Relaxed structures: SrZrO3/La0.5Y0.5ScO3 on LaScO3(001)

Each layer is strained to the substrate's lattice, and an alloy is one ordered cell. In a superlattice, the layers' middles were held while the interfaces relaxed.

Bulk SrZrO3, strained in its (001) plane, started from a⁻a⁻c⁻ tilts (SrZrO3), relaxed in r2SCAN:
{"group": "C2/c", "cell": {"a": 10.122, "b": 5.733, "c": 5.733, "beta": 124.29}, "sites": [["O", "4e", 0, 0.2875, 0.25], ["O", "8f", 0.2339, 0.0566, 0.1774], ["Sr", "4e", 0, 0.257, 0.75], ["Zr", "4d", 0.25, 0.25, 0.5]]}

A superlattice of the two layers (5 La, 72 O, 11 Sc, 13 Sr, 6 Y and 13 Zr atoms), relaxed in r2SCAN:
120
Lattice="5.733 0 0 0 5.733 0 0 0 48.7491" pbc="T T T"
O 4.107 1.252 0.456
O 4.589 4.011 0.482
O 0.567 0.319 1.994
Y 5.652 2.546 1.971
O 2.164 3.033 1.986
La 2.899 5.504 1.974
O 4.619 3.971 3.447
O 4.029 1.162 3.537
Sc 2.879 2.881 3.973
Sc 0.001 5.726 3.958
O 1.728 4.594 4.376
O 1.123 1.766 4.463
La 2.825 0.274 5.945
O 3.594 2.69 5.944
Y 0.076 3.156 5.945
O 5.156 5.388 5.942
O 1.114 1.764 7.42
O 1.716 4.587 7.504
Sc 0 0 7.923
Sc 2.866 2.866 7.923
O 4.017 1.146 8.343
O 4.619 3.969 8.426
O 0.576 0.341 9.904
Y 5.662 2.575 9.904
O 2.144 3.044 9.904
La 2.909 5.462 9.904
O 4.619 3.969 11.382
O 4.017 1.146 11.465
Sc 0 0 11.885
Sc 2.866 2.866 11.885
O 1.716 4.587 12.304
O 1.114 1.764 12.388
La 2.824 0.271 13.866
O 3.589 2.689 13.866
Y 0.071 3.158 13.866
O 5.157 5.392 13.866
O 1.114 1.759 15.339
O 1.711 4.582 15.427
Sc 5.731 0.002 15.855
Sc 2.861 2.864 15.857
O 4.006 1.136 16.268
O 4.61 3.971 16.387
O 0.575 0.339 17.836
O 2.146 3.037 17.836
La 2.908 5.463 17.846
Y 5.652 2.576 17.872
O 4.026 1.17 19.379
O 4.607 3.966 19.386
Sc 0.004 0.018 19.821
Sc 2.834 2.852 19.824
O 1.631 4.514 20.236
O 1.076 1.776 20.285
Y 0.062 3.202 21.674
Sr 2.815 0.233 21.776
O 3.56 2.757 21.849
O 5.229 5.434 21.843
O 1.08 1.783 23.345
O 1.599 4.518 23.466
Zr 5.693 0.046 23.83
Zr 2.876 2.892 23.825
O 3.989 1.181 24.198
O 4.484 4.108 24.246
O 0.423 0.147 25.905
Sr 5.686 2.722 25.926
O 2.437 2.952 25.912
Sr 2.903 5.552 25.956
O 4.061 1.206 27.694
O 4.529 4.079 27.678
Zr 0.003 0.013 27.993
Zr 2.857 2.869 27.992
O 1.186 1.689 28.32
O 1.676 4.556 28.293
Sr 2.837 0.17 30.08
O 3.257 2.779 30.074
Sr 0.025 3.04 30.084
O 5.342 5.639 30.073
O 1.185 1.682 31.855
O 1.681 4.548 31.855
Zr 0 0 32.158
Zr 2.866 2.866 32.158
O 4.052 1.185 32.461
O 4.548 4.051 32.461
O 0.395 0.097 34.232
Sr 5.705 2.697 34.232
O 2.472 2.963 34.232
Sr 2.895 5.563 34.232
O 4.052 1.185 36.002
O 4.548 4.051 36.002
Zr 0 0 36.306
Zr 2.866 2.866 36.306
O 1.185 1.682 36.609
O 1.681 4.548 36.609
Sr 2.838 0.17 38.38
O 3.261 2.77 38.38
Sr 0.028 3.036 38.38
O 5.338 5.636 38.38
O 1.184 1.681 40.146
O 1.679 4.548 40.148
Zr 2.863 2.867 40.449
Zr 5.732 0 40.461
O 4.048 1.186 40.754
O 4.544 4.051 40.755
O 0.39 0.102 42.527
Sr 5.698 2.695 42.525
O 2.462 2.962 42.523
Sr 2.887 5.567 42.522
O 4.046 1.193 44.291
O 4.533 4.059 44.278
Zr 5.716 0.004 44.625
Zr 2.86 2.874 44.583
O 1.188 1.68 44.913
O 1.669 4.543 44.901
Sr 2.825 0.186 46.632
O 3.282 2.774 46.673
Sr 0.026 3.052 46.668
O 5.309 5.611 46.671
O 1.172 1.729 48.414
O 1.784 4.632 48.449
Zr 2.832 2.869 48.705
Sc 0.035 5.725 48.71
